Relaxed crystal structures

Er3CoI3 (P21/m), relaxed in r2SCAN+rVV10:
{"group": "P2_1/m", "cell": {"a": 8.615, "b": 4.07, "c": 11.896, "beta": 94.59}, "sites": [["Er", "2e", 0.099, 0.25, 0.3139], ["Er", "2e", 0.1315, 0.25, 0.8759], ["Er", "2e", 0.7468, 0.25, 0.8988], ["Co", "2e", 0.0519, 0.25, 0.0914], ["I", "2e", 0.1471, 0.25, 0.6082], ["I", "2e", 0.5775, 0.25, 0.1359], ["I", "2e", 0.6391, 0.25, 0.6323]]}

Y3CoI3 (I4132), no spin, relaxed in r2SCAN+rVV10:
{"group": "I4_132", "cell": {"a": 11.898}, "sites": [["Co", "8a", 0.125, 0.125, 0.125], ["Y", "24g", 0.125, 0.1008, 0.3508], ["I", "24h", 0.125, 0.3854, 0.8646]]}

Er2CoSbI2 (P3m1), relaxed in r2SCAN+rVV10:
{"group": "P3m1", "cell": {"a": 4.372, "c": 10.62}, "sites": [["Er", "1a", 0, 0, 0.675], ["Er", "1b", "1/3", "2/3", 0.3414], ["Co", "1a", 0, 0, 0.4428], ["Sb", "1c", "2/3", "1/3", 0.505], ["I", "1a", 0, 0, 0.1702], ["I", "1b", "1/3", "2/3", 0.8479]]}

CoSc2SbI2 (P3m1), relaxed in r2SCAN+rVV10:
{"group": "P3m1", "cell": {"a": 4.262, "c": 10.33}, "sites": [["Sc", "1a", 0, 0, 0.666], ["Sc", "1b", "1/3", "2/3", 0.3398], ["Co", "1a", 0, 0, 0.4365], ["Sb", "1c", "2/3", "1/3", 0.5022], ["I", "1a", 0, 0, 0.1707], ["I", "1b", "1/3", "2/3", 0.8354]]}

CoSc2AsI2 (P3m1), relaxed in r2SCAN+rVV10:
{"group": "P3m1", "cell": {"a": 4.098, "c": 10.366}, "sites": [["Sc", "1a", 0, 0, 0.6567], ["Sc", "1b", "1/3", "2/3", 0.3464], ["Co", "1a", 0, 0, 0.44], ["As", "1c", "2/3", "1/3", 0.4967], ["I", "1a", 0, 0, 0.1692], ["I", "1b", "1/3", "2/3", 0.8319]]}

CoSc2SbI2 (R3m), no spin, relaxed in r2SCAN+rVV10:
{"group": "R3m", "cell": {"a": 4.262, "c": 30.806}, "sites": [["Sc", "3a", 0, 0, 0.222], ["Sc", "3a", 0, 0, 0.4459], ["Co", "3a", 0, 0, 0.145], ["Sb", "3a", 0, 0, 0.8337], ["I", "3a", 0, 0, 0.056], ["I", "3a", 0, 0, 0.6121]]}

Sc2IrSbI2 (P3m1), no spin, relaxed in r2SCAN+rVV10:
{"group": "P3m1", "cell": {"a": 4.392, "c": 10.48}, "sites": [["Sc", "1a", 0, 0, 0.666], ["Sc", "1b", "1/3", "2/3", 0.3248], ["Ir", "1a", 0, 0, 0.4283], ["Sb", "1c", "2/3", "1/3", 0.4993], ["I", "1a", 0, 0, 0.1514], ["I", "1b", "1/3", "2/3", 0.8251]]}

LuCoScSbI2 (R3m), relaxed in r2SCAN+rVV10:
{"group": "R3m", "cell": {"a": 4.271, "c": 31.413}, "sites": [["Lu", "3a", 0, 0, 0.2243], ["Sc", "3a", 0, 0, 0.4468], ["Co", "3a", 0, 0, 0.1437], ["Sb", "3a", 0, 0, 0.8335], ["I", "3a", 0, 0, 0.0579], ["I", "3a", 0, 0, 0.6165]]}

LuCoScSbI2 (R3m), relaxed in r2SCAN+rVV10:
{"group": "R3m", "cell": {"a": 4.337, "c": 30.997}, "sites": [["Sc", "3a", 0, 0, 0.2209], ["Lu", "3a", 0, 0, 0.4443], ["Co", "3a", 0, 0, 0.1469], ["Sb", "3a", 0, 0, 0.8334], ["I", "3a", 0, 0, 0.0524], ["I", "3a", 0, 0, 0.6097]]}

MgCoSc2SbI4 (P3m1), relaxed in r2SCAN+rVV10:
{"group": "P3m1", "cell": {"a": 4.237, "c": 17.17}, "sites": [["Sc", "1a", 0, 0, 0.4039], ["Sc", "1b", "1/3", "2/3", 0.2068], ["Co", "1a", 0, 0, 0.265], ["Sb", "1c", "2/3", "1/3", 0.3052], ["Mg", "1a", 0, 0, 0.805], ["I", "1a", 0, 0, 0.1048], ["I", "1b", "1/3", "2/3", 0.5064], ["I", "1c", "2/3", "1/3", 0.7097], ["I", "1b", "1/3", "2/3", 0.9007]]}

CaCoSc2SbI4 (R3m), relaxed in r2SCAN+rVV10:
{"group": "R3m", "cell": {"a": 4.301, "c": 52.237}, "sites": [["Sc", "3a", 0, 0, 0.1161], ["Sc", "3a", 0, 0, 0.7187], ["Co", "3a", 0, 0, 0.071], ["Sb", "3a", 0, 0, 0.4171], ["Ca", "3a", 0, 0, 0.9175], ["I", "3a", 0, 0, 0.0187], ["I", "3a", 0, 0, 0.8158], ["I", "3a", 0, 0, 0.5488], ["I", "3a", 0, 0, 0.2863]]}

CaCoSc2SbI4 (R3m), relaxed in r2SCANh:
{"group": "R3m", "cell": {"a": 4.32, "c": 54.009}, "sites": [["Sc", "3a", 0, 0, 0.115], ["Sc", "3a", 0, 0, 0.7203], ["Co", "3a", 0, 0, 0.0719], ["Sb", "3a", 0, 0, 0.4172], ["Ca", "3a", 0, 0, 0.9178], ["I", "3a", 0, 0, 0.0212], ["I", "3a", 0, 0, 0.8138], ["I", "3a", 0, 0, 0.5502], ["I", "3a", 0, 0, 0.2854]]}

CoSc2SbI2 (P3m1), no spin, relaxed in r2SCAN+rVV10:
{"group": "P3m1", "cell": {"a": 4.233, "c": 10.651}, "sites": [["Sc", "1a", 0, 0, 0.661], ["Sc", "1b", "1/3", "2/3", 0.3339], ["Co", "1a", 0, 0, 0.4493], ["Sb", "1c", "2/3", "1/3", 0.4975], ["I", "1c", "2/3", "1/3", 0.1497], ["I", "1b", "1/3", "2/3", 0.8255]]}

CaBiCoSc2I4 (R3m), relaxed in r2SCAN+rVV10:
{"group": "R3m", "cell": {"a": 4.366, "c": 51.933}, "sites": [["Sc", "3a", 0, 0, 0.1185], ["Sc", "3a", 0, 0, 0.7202], ["Co", "3a", 0, 0, 0.0724], ["Bi", "3a", 0, 0, 0.4198], ["Ca", "3a", 0, 0, 0.9193], ["I", "3a", 0, 0, 0.0205], ["I", "3a", 0, 0, 0.8179], ["I", "3a", 0, 0, 0.551], ["I", "3a", 0, 0, 0.2878]]}
